Relaxed crystal structures

MnFeH4 (P1), relaxed in r2SCAN:
{"group": "P1", "cell": {"a": 4.458, "b": 4.491, "c": 6.205, "alpha": 89.43, "beta": 90.51, "gamma": 89.51}, "sites": [["Fe", "1a", 0, 0, 0], ["Fe", "1a", 0.5005, 0.5121, 0.4959], ["Fe", "1a", 0.0552, 0.5467, 0.2442], ["Mn", "1a", 0.5088, 0.01, 0.2487], ["Mn", "1a", -0.0036, 0.4966, 0.7474], ["Mn", "1a", 0.4973, 0.0112, 0.7487], ["H", "1a", 0.2905, 0.805, 0.9903], ["H", "1a", 0.7099, 0.1938, 0.0043], ["H", "1a", 0.1872, 0.2919, 0.0324], ["H", "1a", 0.8068, 0.7145, 0.9804], ["H", "1a", -0.0237, 0.9648, 0.2491], ["H", "1a", 1.013, 0.0457, 0.7508], ["H", "1a", 0.8007, 0.3368, 0.4562], ["H", "1a", 0.2095, 0.7043, 0.5192], ["H", "1a", 0.6896, 0.8005, 0.5187], ["H", "1a", 0.3111, 0.2228, 0.4808], ["H", "1a", 0.5146, 0.4647, 0.7445], ["H", "1a", 0.4926, 0.5461, 0.2462]]}

MgMnFeH6 (F-43m), relaxed in r2SCANh:
{"group": "F-43m", "cell": {"a": 6.339}, "sites": [["Mn", "4c", 0.25, 0.25, 0.25], ["Mg", "4d", 0.75, 0.75, 0.75], ["Fe", "4a", 0, 0, 0], ["H", "24f", 0.244, 0, 0]]}

Mg2MnFe2H10 (P1), relaxed in r2SCAN:
{"group": "P1", "cell": {"a": 7.785, "b": 7.734, "c": 6.343, "alpha": 66.35, "beta": 65.75, "gamma": 80.38}, "sites": [["Fe", "1a", 0, 0, 0], ["Fe", "1a", 0.3966, 0.202, 0.2033], ["Fe", "1a", 0.7998, 0.3993, 0.4031], ["Fe", "1a", 0.2059, 0.5953, 0.5955], ["Fe", "1a", 0.601, 0.8006, 0.7971], ["Fe", "1a", 0.4604, 0.4834, 0.2655], ["Mn", "1a", 0.5025, 0.501, 0.7455], ["Mn", "1a", 0.0997, 0.2997, 0.0521], ["Mn", "1a", 0.0994, 0.2952, 0.5554], ["Mg", "1a", 0.8983, 0.6996, 0.4485], ["Mg", "1a", 0.8863, 0.6928, 0.9582], ["Mg", "1a", 0.2995, 0.8957, 0.6533], ["Mg", "1a", 0.3018, 0.8973, 0.1466], ["Mg", "1a", 0.7028, 0.0977, 0.8515], ["Mg", "1a", 0.7005, 0.105, 0.3513], ["H", "1a", 0.1883, 0.1103, 0.8365], ["H", "1a", 0.8107, 0.8936, 0.1606], ["H", "1a", 0.8907, 0.1896, 0.9743], ["H", "1a", 0.107, 0.8091, 0.0308], ["H", "1a", 0.0159, 0.9965, 0.2368], ["H", "1a", 0.9862, -0.0009, 0.7639], ["H", "1a", 0.5847, 0.3111, 0.0282], ["H", "1a", 0.2098, 0.092, 0.371], ["H", "1a", 0.2859, 0.392, 0.1706], ["H", "1a", 0.5046, 0.0126, 0.2327], ["H", "1a", 0.42, 0.2031, 0.4342], ["H", "1a", 0.3746, 0.1981, 0.9735], ["H", "1a", 0.9869, 0.5066, 0.2163], ["H", "1a", 0.6147, 0.291, 0.5893], ["H", "1a", 0.6945, 0.5896, 0.3872], ["H", "1a", 0.908, 0.21, 0.4141], ["H", "1a", 0.8392, 0.395, 0.6259], ["H", "1a", 0.74, 0.4129, 0.1893], ["H", "1a", 0.3918, 0.7059, 0.4289], ["H", "1a", 0.0183, 0.4839, 0.7705], ["H", "1a", 0.0932, 0.7826, 0.5714], ["H", "1a", 0.3224, 0.4088, 0.6255], ["H", "1a", 0.225, 0.5979, 0.8278], ["H", "1a", 0.1846, 0.5951, 0.3626], ["H", "1a", 0.7874, 0.9117, 0.6332], ["H", "1a", 0.4182, 0.6808, 0.9709], ["H", "1a", 0.487, 0.9875, 0.7688], ["H", "1a", 0.716, 0.615, 0.8212], ["H", "1a", 0.6163, 0.8055, 0.0299], ["H", "1a", 0.5832, 0.7991, 0.5635]]}

Mg6VMn3Fe5H30 (P1), relaxed in r2SCAN:
{"group": "P1", "cell": {"a": 7.751, "b": 7.796, "c": 6.33, "alpha": 65.62, "beta": 65.98, "gamma": 80.46}, "sites": [["Fe", "1a", 0, 0, 0], ["Fe", "1a", 0.3996, 0.1956, 0.2011], ["Fe", "1a", 0.7979, 0.3994, 0.3982], ["Fe", "1a", 0.1989, 0.5998, 0.5993], ["Fe", "1a", 0.5981, 0.7935, 0.8087], ["V", "1a", 0.4967, 0.5029, 0.2454], ["Mn", "1a", 0.4935, 0.4954, 0.7541], ["Mn", "1a", 0.1021, 0.2983, 0.0479], ["Mn", "1a", 0.1079, 0.2997, 0.5454], ["Mg", "1a", 0.8962, 0.6947, 0.4544], ["Mg", "1a", 0.9012, 0.6971, 0.9517], ["Mg", "1a", 0.2988, 0.8965, 0.6518], ["Mg", "1a", 0.2971, 0.9018, 0.1513], ["Mg", "1a", 0.7008, 0.1011, 0.8515], ["Mg", "1a", 0.7006, 0.0992, 0.3502], ["H", "1a", 0.1957, 0.0986, 0.8595], ["H", "1a", 0.8039, 0.9041, 0.1426], ["H", "1a", 0.9044, 0.1955, 0.9547], ["H", "1a", 0.0962, 0.8045, 0.0393], ["H", "1a", -0.0027, 0.9892, 0.2507], ["H", "1a", 1.0013, 1.0105, 0.7502], ["H", "1a", 0.5966, 0.2877, 0.0752], ["H", "1a", 0.1984, 0.109, 0.3329], ["H", "1a", 0.314, 0.3961, 0.1713], ["H", "1a", 0.4908, -0.0009, 0.2402], ["H", "1a", 0.3957, 0.1753, 0.4546], ["H", "1a", 0.4047, 0.2184, 0.9417], ["H", "1a", 0.9981, 0.4849, 0.2856], ["H", "1a", 0.5953, 0.316, 0.5038], ["H", "1a", 0.7079, 0.5985, 0.3332], ["H", "1a", 0.8838, 0.1992, 0.4646], ["H", "1a", 0.7665, 0.3982, 0.6578], ["H", "1a", 0.8283, 0.4009, 0.141], ["H", "1a", 0.3938, 0.6981, 0.4584], ["H", "1a", 0.0062, 0.4961, 0.7343], ["H", "1a", 0.0987, 0.7911, 0.5776], ["H", "1a", 0.3067, 0.4101, 0.6028], ["H", "1a", 0.2046, 0.5722, 0.8554], ["H", "1a", 0.1942, 0.6255, 0.3485], ["H", "1a", 0.7935, 0.8896, 0.6549], ["H", "1a", 0.4011, 0.6928, 0.968], ["H", "1a", 0.5042, 0.9901, 0.7516], ["H", "1a", 0.6909, 0.5936, 0.8734], ["H", "1a", 0.6012, 0.8011, 0.0461], ["H", "1a", 0.5949, 0.786, 0.5687]]}

Mn8Fe3H22 (P-43m), relaxed in r2SCAN:
{"group": "P-43m", "cell": {"a": 6.186}, "sites": [["Mn", "4e", 0.2767, 0.2767, 0.2767], ["Mn", "4e", 0.7883, 0.7883, 0.7883], ["Fe", "3c", 0, 0.5, 0.5], ["H", "4e", 0.1153, 0.1153, 0.1153], ["H", "6g", 0.251, 0.5, 0.5], ["H", "12h", 0.2482, 0.5, 0]]}

Mg5Mn2Fe3H20 (R3), relaxed in r2SCAN:
{"group": "R3", "cell": {"a": 11.849, "c": 10.971}, "sites": [["Mn", "3a", 0, 0, 0.79], ["Mn", "9b", 0.8119, 0.7732, 0.0685], ["Mg", "3a", 0, 0, 0.2617], ["Mg", "9b", 0.1937, 0.2537, 0.9036], ["Mg", "9b", 0.6192, 0.5213, 0.9159], ["Mg", "9b", 0.3815, 0.4757, 0.0812], ["Fe", "9b", 0.2891, 0.8575, -0.005], ["Fe", "9b", 0.7202, 0.1404, -0.0044], ["H", "3a", 0, 0, 0.0964], ["H", "9b", 0.0137, 0.1157, 0.9297], ["H", "9b", 0.1728, 0.8448, 0.073], ["H", "9b", 0.3, 0.7597, 0.081], ["H", "9b", 0.3866, 0.9701, 0.0768], ["H", "9b", 0.4032, 0.8717, 0.9156], ["H", "9b", 0.2791, 0.9548, 0.9093], ["H", "9b", 0.1952, 0.7433, 0.9114], ["H", "9b", 0.6123, 0.137, 0.0807], ["H", "9b", 0.7367, 0.0408, 0.0748], ["H", "9b", 0.8249, 0.2541, 0.0721], ["H", "9b", 0.8294, 0.1507, 0.9115], ["H", "9b", 0.7033, 0.2382, 0.9154], ["H", "9b", 0.6156, 0.0274, 0.9175]]}

Mg4Mn4Fe3H22 (P-43m), relaxed in r2SCAN:
{"group": "P-43m", "cell": {"a": 6.29}, "sites": [["Mg", "4e", 0.284, 0.284, 0.284], ["Mn", "4e", 0.7983, 0.7983, 0.7983], ["Fe", "3c", 0, 0.5, 0.5], ["H", "4e", 0.1145, 0.1145, 0.1145], ["H", "6g", 0.2434, 0.5, 0.5], ["H", "12h", 0.2517, 0.5, 0]]}
